Relaxed structures from a DFT study of interstitial H near the interface of orthorhombic Hf0.5Zr0.5O2(100) on amorphous SiO2

They can include metastable forms and reference structures, such as a clean host or a free molecule. Learned potentials proposed many of the starting structures, and made any amorphous part.

A periodic cell (HHf25O174Si37Zr25, charge -1), relaxed in r2SCAN:
262
Lattice="11.3069 0 0 0.0483 11.343 0 0 0 25.8547" pbc="T T T"
O 4.844 7.739 0.029
O 9.617 8.004 0.007
O 6.635 1.184 0.114
O 2.818 6.032 0.133
O 9.242 1.867 0.294
O 0.282 6.78 0.335
O 2.337 10.88 0.341
O 4.857 4.186 0.445
O 7.019 8.662 0.623
Hf 1.069 4.968 0.933
Hf 3.461 9.191 0.878
Zr 2.421 1.821 0.958
Zr 9.112 4.112 0.963
Zr 11.259 8.649 1.137
Zr 4.66 5.995 1.186
Zr 6.833 10.759 1.157
Hf 10.436 0.621 1.44
Hf 5.903 2.837 1.38
Hf 8.236 7.358 1.47
O 8.77 10.699 1.736
O 4.253 1.609 1.766
O 10.931 3.649 1.808
O 6.587 6.121 1.863
O 1.801 8.4 1.883
O 0.945 1.092 2.445
O 7.718 3.342 2.435
O 2.054 3.427 2.435
O 8.924 5.59 2.61
O 9.994 7.912 2.568
O 4.195 7.984 2.567
O 5.567 10.136 2.561
O 6.517 1.097 2.702
O 3.34 5.616 2.659
O 11.044 10.248 2.664
O 0.752 6.041 2.944
O 3.063 10.74 3.024
O 9.789 1.614 3.116
O 5.336 3.907 3.117
O 7.603 8.448 3.185
Zr 4.665 0.509 3.598
Zr 0.291 2.856 3.615
Zr 2.473 7.333 3.581
Zr 7.06 5.11 3.67
Zr 9.275 9.67 3.73
Hf 7.952 1.818 4.013
Hf 3.463 4.075 3.999
Hf 10.347 6.292 4.01
Hf 5.69 8.61 3.965
Hf 1.3 10.87 3.952
O 3.501 1.969 4.463
O 10.35 4.225 4.518
O 5.802 6.509 4.473
O 1.267 8.783 4.489
O 8.091 11.088 4.52
O 0.53 1.276 5.015
O 7.322 3.557 5.087
O 2.772 5.816 5.115
O 9.612 8.085 5.086
O 5.062 10.357 5.085
O 1.697 3.554 5.233
O 8.495 5.829 5.229
O 3.954 8.092 5.228
O 6.199 1.302 5.327
O 10.731 10.379 5.263
O 4.682 4.246 5.749
O 0.207 6.51 5.726
O 6.949 8.814 5.735
O 2.458 11.059 5.731
O 9.185 2.009 5.768
Zr 2.336 1.792 6.268
Zr 9.13 4.08 6.3
Zr 4.591 6.352 6.265
Zr 0.104 8.631 6.259
Zr 6.866 10.896 6.296
Hf 10.393 0.626 6.594
Hf 1.396 5.13 6.65
Hf 8.149 7.425 6.59
Hf 3.678 9.682 6.61
Hf 5.875 2.883 6.664
O 6.451 6.219 7.108
O 1.956 8.539 7.127
O 4.163 1.722 7.191
O 10.976 3.971 7.168
O 8.703 10.828 7.176
O 0.839 1.134 7.597
O 7.645 3.436 7.738
O 3.169 5.657 7.705
O 9.918 7.958 7.657
O 5.43 10.238 7.696
O 11.065 10.215 7.823
O 2.021 3.388 7.944
O 8.805 5.693 7.851
O 4.308 7.983 7.857
O 6.555 1.159 7.988
O 9.784 1.751 8.436
O 5.259 3.945 8.441
O 0.774 6.258 8.353
O 7.541 8.551 8.356
O 3.084 10.816 8.383
Zr 0.196 2.891 8.947
Zr 6.959 5.23 8.912
Zr 2.525 7.437 8.874
Zr 9.242 9.743 8.884
Zr 4.767 0.645 8.973
Hf 1.235 10.836 9.138
Hf 10.232 6.436 9.182
Hf 3.439 4.052 9.347
Hf 5.719 8.717 9.294
Hf 7.953 1.94 9.355
O 5.704 6.616 9.689
O 1.224 8.774 9.651
O 10.321 4.365 9.827
O 3.547 1.977 10
O 8.305 11.285 9.988
O 0.654 1.22 10.113
O 9.626 8.169 10.25
O 2.742 5.835 10.27
O 5.161 10.47 10.287
O 7.313 3.716 10.43
O 8.426 5.995 10.41
O 10.733 10.395 10.365
O 3.905 8.217 10.55
O 6.205 1.466 10.646
O 1.614 3.556 10.638
O 11.33 6.562 11.028
O 7.034 8.963 10.961
O 4.671 4.309 11.068
O 2.272 10.843 11.13
O 9.177 2.221 11.16
Zr 2.194 1.563 11.518
Zr 9.059 4.297 11.501
Zr 4.471 6.418 11.456
Zr 0.163 8.685 11.451
Hf 10.005 0.424 11.669
Zr 6.762 10.974 11.698
Hf 8.26 7.577 11.84
Hf 1.25 5.279 11.857
Hf 5.92 3.058 12.115
O 6.407 6.399 12.164
O 1.857 8.246 12.303
Hf 3.382 9.528 12.306
O 10.88 4.01 12.526
O 0.28 1.493 12.617
O 8.489 11.125 12.616
O 3.023 5.822 12.851
O 9.911 8.202 12.894
O 3.486 0.993 12.978
O 8.796 5.827 13.012
O 10.999 10.351 12.955
O 5.191 10.398 13.119
O 6.102 1.284 13.16
O 7.458 3.826 13.247
O 4.635 7.767 13.192
O 1.905 3.288 13.279
Si 0.291 2.883 13.416
O 7.315 8.311 13.546
O 4.545 3.428 13.595
Si 6.127 7.266 13.576
Si 4.808 0.516 13.799
O 0.808 5.871 13.786
Si 10.353 9.302 14.024
Si 7.819 5.173 14.155
O 2.723 9.881 14.18
Si 2.286 6.137 14.335
Si 3.171 3.521 14.394
O 6.498 6.048 14.627
O 0.319 8.737 14.833
O 11.045 2.693 14.875
O 9.219 9.62 15.136
O 2.894 4.896 15.191
O 2.549 7.456 15.207
Si 1.893 8.944 15.181
O 4.763 0.679 15.429
O 2.854 2.357 15.485
O 8.69 4.983 15.502
O 0.356 0.285 15.974
Si 11.063 1.762 16.193
Si 4.092 1.835 16.379
O 9.502 7.357 16.46
O 9.507 1.573 16.593
O 5.045 3.158 16.55
Si 9.213 8.953 16.627
Si 9.402 5.769 16.737
O 1.802 9.558 16.703
O 10.801 5.01 17.054
Si 0.553 10.488 17.146
O 0.542 2.623 17.315
O 7.489 3.067 17.322
O 7.785 9.172 17.42
O 10.459 9.674 17.4
Si 6.032 3.577 17.761
O 3.659 1.404 17.887
Si 8.692 2.158 17.855
Si 11.079 3.802 18.116
O 8.633 5.559 18.129
O 6.091 5.153 18.155
O 0.852 11.326 18.501
O 8.074 0.925 18.678
O 9.73 3.083 18.702
Si 7.066 8.925 18.886
Si 7.329 5.813 19.013
O 5.56 2.737 19.058
O 5.452 9.062 19.179
O 0.659 4.322 19.331
O 7.31 7.389 19.269
Si 4.241 1.85 19.355
O 1.265 6.898 19.698
O 7.779 9.953 19.908
Si 8.434 0.057 19.989
Si 0.31 10.957 19.979
O 4.688 0.528 20.142
O 0.571 9.385 20.108
O 10.057 11.233 20.102
O 3.284 2.667 20.395
O 7.451 5.093 20.445
Si 1.116 5.432 20.381
O 3.085 8.701 20.432
Si 1.546 8.223 20.597
Si 4.695 8.781 20.614
O 2.557 5.078 20.984
O 0.977 0.493 21.11
O 5.038 4.416 21.154
O 7.951 0.883 21.264
O 5.223 7.437 21.344
Si 3.551 3.913 21.441
O 0.086 5.534 21.631
Si 4.665 0.152 21.725
Si 6.533 4.634 21.693
O 5.059 9.931 21.701
O 1.054 7.911 22.114
O 7.15 3.253 22.224
O 3.229 0.389 22.366
Si 7.203 1.664 22.429
Si 1.665 0.684 22.546
O 5.716 1.05 22.558
Si 0.392 6.595 22.828
O 6.44 5.745 22.866
Si 5.438 7.028 22.913
O 3.427 3.649 23.041
O 1.405 2.175 23.122
O 3.998 6.695 23.564
O 1.145 10.97 23.641
O 10.355 6.779 23.692
O 6.165 8.205 23.745
O 8.079 1.458 23.772
O 1.551 6.115 23.831
Si 2.522 2.847 24.136
Si 2.753 6.913 24.604
H 7.032 10.126 24.842
O 3.283 1.692 24.95
O 2.457 8.441 25.069
Si 5.988 8.92 25.196
Si 1.048 11.14 25.233
Si 7.881 1.959 25.27
Si 10.151 6.447 25.287
O 1.895 3.582 25.487
O 10.677 4.789 25.509
O 7.445 3.476 25.631
O 0.547 1.266 25.78
O 8.634 5.886 25.848
O 5.016 10.157 25.779
O 11.078 10.32 25.835

A periodic cell (HHf25O174Si37Zr25, charge +1), relaxed in r2SCAN:
262
Lattice="11.3069 0 0 0.0483 11.343 0 0 0 25.8547" pbc="T T T"
O 9.672 8.091 0.04
O 6.699 1.153 0.096
O 11.266 10.285 0.071
O 9.318 1.963 0.241
O 2.856 6.044 0.184
O 4.914 7.684 0.215
O 7.227 8.843 0.226
O 0.31 6.823 0.345
O 4.872 4.151 0.396
H 9.048 10.077 0.433
O 2.507 10.956 0.365
Zr 2.461 1.873 0.936
Zr 9.115 4.158 0.926
Hf 1.08 4.987 0.917
Hf 3.537 9.292 1.059
Zr 6.684 10.742 1.147
O 8.824 10.728 1.126
Hf 5.921 2.821 1.336
Zr 4.633 5.869 1.305
Zr 11.3 8.623 1.255
Hf 10.524 0.695 1.356
Hf 8.212 7.424 1.423
O 4.29 1.599 1.761
O 10.924 3.673 1.794
O 6.581 6.254 1.876
O 1.861 8.493 1.909
O 5.257 10.084 2.342
O 0.958 1.09 2.433
O 7.686 3.339 2.412
O 2.035 3.424 2.423
O 8.888 5.624 2.575
O 9.897 7.927 2.601
O 6.539 0.967 2.68
O 3.216 5.594 2.682
O 4.158 7.909 2.652
O 10.89 10.303 2.692
O 0.709 6.131 2.918
O 7.496 8.812 2.904
O 9.757 1.6 3.027
O 5.296 4.042 2.998
O 2.999 10.747 3.047
Zr 4.602 0.514 3.609
Zr 0.278 2.851 3.6
Zr 2.434 7.325 3.648
Zr 7.067 5.117 3.663
Hf 5.659 8.598 3.937
Zr 9.275 9.615 3.864
Hf 7.959 1.821 3.997
Hf 3.439 4.082 4.026
Hf 10.331 6.269 4.021
Hf 1.231 10.876 3.975
O 3.507 1.992 4.436
O 10.336 4.222 4.486
O 5.851 6.562 4.465
O 1.206 8.787 4.473
O 8.136 11.12 4.484
O 0.495 1.275 5.005
O 5.09 10.332 5
O 7.302 3.557 5.054
O 2.764 5.816 5.137
O 9.598 8.051 5.101
O 1.683 3.55 5.219
O 8.485 5.818 5.221
O 3.951 8.093 5.244
O 6.189 1.296 5.292
O 10.732 10.358 5.314
O 7.037 8.829 5.612
O 9.178 2.011 5.73
O 4.702 4.262 5.705
O 0.209 6.504 5.711
O 2.468 11.075 5.698
Zr 2.313 1.793 6.283
Zr 9.114 4.074 6.309
Zr 4.582 6.356 6.293
Zr 0.105 8.61 6.319
Zr 6.868 10.902 6.275
Hf 10.368 0.636 6.623
Hf 8.124 7.413 6.617
Hf 3.664 9.691 6.609
Hf 5.869 2.878 6.657
Hf 1.383 5.125 6.676
O 6.439 6.228 7.102
O 1.957 8.552 7.116
O 4.148 1.726 7.157
O 10.961 3.971 7.155
O 8.691 10.825 7.154
O 0.837 1.128 7.594
O 5.425 10.237 7.635
O 7.635 3.431 7.714
O 3.168 5.655 7.707
O 9.902 7.946 7.653
O 8.788 5.685 7.849
O 11.046 10.216 7.847
O 2.006 3.391 7.935
O 4.297 7.986 7.851
O 6.543 1.162 7.957
O 0.766 6.274 8.337
O 7.517 8.56 8.309
O 9.772 1.753 8.41
O 5.248 3.936 8.415
O 3.076 10.814 8.363
Zr 6.949 5.215 8.93
Zr 2.529 7.436 8.899
Zr 9.226 9.742 8.901
Zr 4.763 0.648 8.964
Zr 0.19 2.887 8.962
Hf 10.223 6.423 9.194
Hf 1.233 10.83 9.159
Hf 5.713 8.708 9.293
Hf 7.941 1.93 9.358
Hf 3.436 4.043 9.361
O 1.217 8.771 9.642
O 5.701 6.61 9.675
O 10.319 4.358 9.819
O 8.277 11.278 9.947
O 3.533 1.968 9.978
O 0.632 1.218 10.119
O 9.616 8.162 10.237
O 5.167 10.469 10.245
O 2.734 5.831 10.267
O 7.312 3.707 10.417
O 8.421 5.983 10.407
O 10.72 10.389 10.376
O 3.905 8.212 10.536
O 6.193 1.463 10.625
O 1.613 3.55 10.63
O 7.037 8.954 10.928
O 11.321 6.552 11.023
O 9.178 2.208 11.141
O 4.673 4.304 11.05
O 2.266 10.841 11.123
Zr 2.192 1.56 11.528
Zr 9.054 4.287 11.51
Zr 4.463 6.413 11.462
Zr 0.153 8.675 11.461
Hf 10.029 0.424 11.688
Zr 6.759 10.967 11.684
Hf 8.255 7.572 11.846
Hf 1.244 5.274 11.871
Hf 5.917 3.054 12.128
O 6.398 6.399 12.156
O 1.856 8.228 12.282
Hf 3.372 9.521 12.324
O 10.878 3.997 12.526
O 0.29 1.491 12.632
O 8.489 11.113 12.584
O 3.024 5.814 12.85
O 9.907 8.202 12.891
O 3.497 0.987 12.961
O 8.793 5.825 13.002
O 11.004 10.342 12.96
O 6.11 1.274 13.142
O 5.193 10.393 13.096
O 7.464 3.828 13.237
O 4.628 7.769 13.183
O 1.91 3.288 13.271
Si 0.297 2.883 13.435
O 7.305 8.317 13.526
O 4.544 3.424 13.583
Si 6.121 7.266 13.574
Si 4.818 0.509 13.792
O 0.811 5.862 13.788
Si 10.357 9.293 14.035
Si 7.825 5.174 14.159
O 2.715 9.873 14.174
Si 2.291 6.127 14.342
Si 3.174 3.51 14.398
O 6.5 6.049 14.619
O 0.328 8.715 14.822
O 11.066 2.697 14.895
O 9.225 9.619 15.14
O 2.898 4.885 15.192
O 2.564 7.45 15.199
Si 1.895 8.931 15.188
O 4.774 0.673 15.414
O 2.856 2.335 15.47
O 8.706 4.99 15.493
O 0.378 0.291 15.992
Si 11.071 1.762 16.216
Si 4.1 1.827 16.37
O 9.538 7.36 16.441
O 5.034 3.164 16.526
O 9.509 1.566 16.588
Si 9.235 8.949 16.636
Si 9.421 5.776 16.731
O 1.814 9.547 16.7
O 10.808 5.002 17.059
Si 0.578 10.488 17.156
O 7.481 3.081 17.274
O 0.536 2.618 17.351
O 7.808 9.147 17.432
O 10.48 9.678 17.401
Si 6.029 3.597 17.729
Si 8.669 2.164 17.83
O 3.68 1.387 17.877
Si 11.056 3.801 18.136
O 6.095 5.173 18.126
O 8.636 5.59 18.115
O 0.913 11.299 18.518
O 8.023 0.939 18.649
O 9.694 3.088 18.693
Si 7.079 8.92 18.894
O 5.56 2.767 19.034
Si 7.329 5.818 18.999
O 5.46 9.07 19.164
Si 4.261 1.856 19.336
O 7.301 7.387 19.311
O 0.602 4.324 19.376
O 1.225 6.908 19.696
O 7.787 9.965 19.908
Si 8.429 0.078 19.95
Si 0.301 10.954 19.974
O 10.059 11.295 20.024
O 4.744 0.555 20.14
O 0.495 9.374 20.128
O 3.282 2.665 20.367
O 7.458 5.055 20.412
Si 1.109 5.445 20.386
O 3.055 8.747 20.352
Si 1.529 8.243 20.568
Si 4.661 8.796 20.571
O 2.581 5.102 20.926
O 0.961 0.449 21.143
O 7.983 0.903 21.243
O 5.046 4.4 21.155
O 5.136 7.434 21.321
Si 3.545 3.919 21.396
Si 4.694 0.157 21.711
Si 6.547 4.619 21.667
O 0.143 5.551 21.692
O 5.03 9.922 21.683
O 1.129 7.94 22.117
O 3.265 0.446 22.35
O 7.153 3.252 22.253
Si 7.23 1.659 22.414
Si 1.694 0.664 22.546
O 5.764 1.002 22.578
O 6.46 5.766 22.815
Si 0.448 6.651 22.845
Si 5.423 7.011 22.858
O 3.38 3.684 23.002
O 1.397 2.139 23.151
O 4.057 6.688 23.653
O 10.4 6.87 23.701
O 6.146 8.21 23.71
O 1.259 10.921 23.667
O 8.116 1.435 23.762
O 1.578 6.204 23.902
Si 2.517 2.871 24.108
Si 2.802 6.959 24.668
O 3.337 1.772 24.952
Si 7.932 1.969 25.247
O 2.633 8.492 25.163
Si 5.862 8.668 25.207
Si 10.181 6.52 25.278
Si 1.202 11.104 25.25
O 1.876 3.61 25.465
O 10.674 4.852 25.509
O 7.446 3.474 25.619
O 5.213 10.127 25.568
O 0.637 1.244 25.749
O 8.644 5.975 25.819

A periodic cell (HHf25O174Si37Zr25, charge -1), relaxed in r2SCAN:
262
Lattice="11.3069 0 0 0.0483 11.343 0 0 0 25.8547" pbc="T T T"
O 9.687 7.967 0.02
O 11.205 10.241 0.038
O 6.422 1.156 0.118
O 2.867 5.997 0.153
O 4.929 7.632 0.21
O 0.34 6.753 0.313
O 7.246 8.805 0.287
O 9.321 1.883 0.376
O 4.892 4.144 0.367
O 2.461 10.915 0.37
Zr 2.431 1.829 0.946
Zr 9.091 4.044 0.887
Hf 1.079 4.951 0.945
Hf 3.59 9.307 1.063
Zr 6.885 10.781 1.127
Zr 11.317 8.576 1.194
Hf 5.944 2.81 1.315
Zr 4.642 5.838 1.294
Hf 10.469 0.571 1.442
Hf 8.242 7.372 1.413
O 4.241 1.628 1.795
O 10.92 3.671 1.824
O 6.595 6.176 1.846
O 8.796 10.69 1.85
O 1.89 8.431 1.878
O 5.4 10.078 2.35
O 2.031 3.4 2.44
O 0.951 1.068 2.452
O 7.702 3.336 2.454
O 8.905 5.606 2.585
O 9.945 7.911 2.566
O 6.53 1.031 2.702
O 3.2 5.579 2.66
O 4.187 7.912 2.654
O 11.069 10.203 2.695
O 0.711 6.117 2.934
O 5.288 4.054 3.005
O 7.533 8.545 3.049
O 3.05 10.699 3.009
O 9.809 1.594 3.131
Zr 4.649 0.506 3.568
Zr 0.264 2.842 3.604
Zr 7.076 5.117 3.639
Zr 2.443 7.321 3.612
Zr 9.272 9.683 3.722
Hf 5.68 8.592 3.937
Hf 7.963 1.813 4.01
Hf 3.445 4.062 4.004
Hf 10.312 6.292 4.002
Hf 1.286 10.87 3.967
O 3.514 1.962 4.452
O 10.342 4.227 4.518
O 5.822 6.525 4.475
O 1.265 8.784 4.5
O 8.1 11.095 4.543
O 0.529 1.267 5.027
O 5.085 10.338 5.014
O 7.307 3.555 5.071
O 2.772 5.804 5.124
O 9.594 8.074 5.074
O 1.693 3.544 5.234
O 8.48 5.823 5.225
O 6.191 1.298 5.316
O 3.954 8.082 5.255
O 10.73 10.373 5.271
O 4.69 4.239 5.721
O 0.203 6.509 5.719
O 6.967 8.81 5.697
O 2.484 11.064 5.718
O 9.18 2.011 5.767
Zr 2.33 1.79 6.27
Zr 9.123 4.08 6.294
Zr 4.594 6.344 6.265
Zr 0.093 8.621 6.263
Zr 6.869 10.891 6.278
Hf 10.387 0.625 6.597
Hf 1.386 5.126 6.65
Hf 8.141 7.424 6.584
Hf 3.676 9.673 6.597
Hf 5.878 2.877 6.653
O 6.447 6.222 7.11
O 1.949 8.55 7.129
O 4.158 1.729 7.183
O 10.969 3.969 7.167
O 8.697 10.83 7.177
O 0.84 1.127 7.599
O 7.641 3.433 7.732
O 3.164 5.653 7.702
O 9.908 7.956 7.652
O 5.419 10.235 7.662
O 8.8 5.689 7.847
O 11.058 10.213 7.826
O 2.014 3.386 7.942
O 4.301 7.979 7.863
O 6.55 1.157 7.979
O 0.77 6.263 8.347
O 7.532 8.558 8.341
O 9.782 1.749 8.433
O 5.255 3.949 8.428
O 3.081 10.815 8.377
Zr 0.192 2.888 8.947
Zr 6.956 5.228 8.909
Zr 2.522 7.436 8.873
Zr 9.236 9.744 8.882
Zr 4.76 0.645 8.959
Hf 1.234 10.833 9.137
Hf 10.226 6.434 9.178
Hf 7.947 1.938 9.349
Hf 3.437 4.053 9.342
Hf 5.716 8.714 9.285
O 5.704 6.616 9.687
O 1.223 8.773 9.651
O 10.32 4.365 9.822
O 3.544 1.976 9.992
O 8.299 11.285 9.98
O 0.648 1.217 10.114
O 9.622 8.167 10.244
O 2.739 5.835 10.267
O 5.171 10.471 10.263
O 7.311 3.715 10.424
O 8.422 5.994 10.403
O 10.728 10.393 10.363
O 6.202 1.468 10.639
O 1.611 3.556 10.634
O 3.904 8.218 10.551
O 11.325 6.56 11.023
O 7.033 8.961 10.953
O 4.671 4.308 11.059
O 2.275 10.843 11.127
O 9.177 2.221 11.152
Zr 0.157 8.683 11.447
Zr 2.194 1.564 11.514
Zr 9.058 4.296 11.494
Zr 4.47 6.417 11.454
Hf 10.01 0.427 11.665
Zr 6.763 10.975 11.686
Hf 8.257 7.577 11.836
Hf 1.249 5.279 11.854
Hf 5.92 3.059 12.11
O 6.405 6.399 12.161
O 1.85 8.242 12.301
Hf 3.376 9.523 12.307
O 10.879 4.01 12.521
O 0.28 1.496 12.619
O 8.489 11.124 12.605
O 3.02 5.824 12.848
O 9.907 8.209 12.891
O 11.005 10.354 12.947
O 3.488 0.999 12.972
O 8.797 5.83 12.998
O 5.187 10.399 13.102
O 6.104 1.283 13.151
O 7.461 3.828 13.241
O 4.633 7.765 13.193
O 1.906 3.292 13.272
Si 0.293 2.887 13.415
O 7.313 8.312 13.541
O 4.546 3.432 13.587
Si 6.126 7.266 13.574
Si 4.809 0.516 13.789
O 0.805 5.87 13.783
Si 10.353 9.31 14.018
Si 7.825 5.176 14.146
O 2.721 9.88 14.179
Si 2.283 6.138 14.333
Si 3.172 3.521 14.389
O 6.503 6.047 14.623
O 0.316 8.741 14.828
O 11.055 2.705 14.878
O 9.221 9.646 15.126
O 2.894 4.897 15.187
O 2.544 7.457 15.206
Si 1.889 8.946 15.181
O 4.765 0.676 15.418
O 2.854 2.354 15.475
O 8.711 4.998 15.483
O 0.372 0.305 15.983
Si 11.07 1.779 16.199
Si 4.097 1.835 16.367
O 9.511 7.383 16.437
O 5.045 3.164 16.519
O 9.513 1.585 16.59
Si 9.216 8.977 16.617
Si 9.415 5.795 16.715
O 1.801 9.563 16.701
O 10.81 5.036 17.048
Si 0.562 10.504 17.151
O 0.541 2.645 17.323
O 7.489 3.092 17.287
O 7.784 9.194 17.402
O 10.46 9.698 17.392
Si 6.03 3.603 17.724
Si 8.684 2.183 17.839
O 3.678 1.406 17.878
Si 11.072 3.829 18.115
O 6.086 5.184 18.097
O 8.63 5.594 18.097
O 0.876 11.333 18.509
O 8.051 0.956 18.66
O 9.715 3.114 18.686
Si 7.06 8.953 18.868
O 5.559 2.781 19.032
Si 7.317 5.841 18.967
O 7.289 7.414 19.244
O 5.446 9.096 19.168
Si 4.26 1.87 19.342
O 0.64 4.347 19.34
O 1.266 6.92 19.69
O 7.784 9.975 19.888
Si 8.424 0.088 19.97
Si 0.299 10.963 19.977
O 4.736 0.565 20.138
O 0.528 9.384 20.087
O 10.052 11.279 20.058
O 3.288 2.679 20.373
O 7.44 5.109 20.387
Si 1.13 5.456 20.376
O 3.072 8.754 20.409
Si 1.538 8.252 20.581
Si 4.682 8.82 20.602
O 2.587 5.103 20.937
O 0.96 0.451 21.146
O 7.943 0.898 21.248
O 5.038 4.43 21.155
O 5.19 7.467 21.337
Si 3.55 3.924 21.42
Si 6.547 4.648 21.65
Si 4.694 0.186 21.722
O 0.143 5.551 21.657
O 5.068 9.957 21.692
O 1.068 7.951 22.105
O 7.172 3.277 22.162
O 3.249 0.43 22.337
Si 7.225 1.7 22.428
Si 1.682 0.66 22.564
O 5.736 1.077 22.567
O 6.483 5.776 22.81
Si 0.442 6.631 22.84
Si 5.455 7.029 22.883
O 3.384 3.664 23.016
O 1.391 2.143 23.142
O 4.073 6.692 23.632
O 8.11 1.52 23.739
O 10.393 6.78 23.691
O 6.189 8.201 23.745
O 1.236 10.92 23.672
O 1.612 6.201 23.849
Si 2.513 2.847 24.125
Si 2.818 6.943 24.668
O 3.303 1.716 24.944
O 2.642 8.471 25.161
Si 7.934 1.585 25.339
Si 10.178 6.421 25.277
Si 5.889 8.651 25.254
Si 1.147 11.084 25.265
O 1.879 3.577 25.48
O 10.686 4.775 25.503
H 8.276 11.34 25.452
O 5.2 10.077 25.579
O 7.485 3.236 25.685
O 0.589 1.205 25.782
O 8.629 5.874 25.803
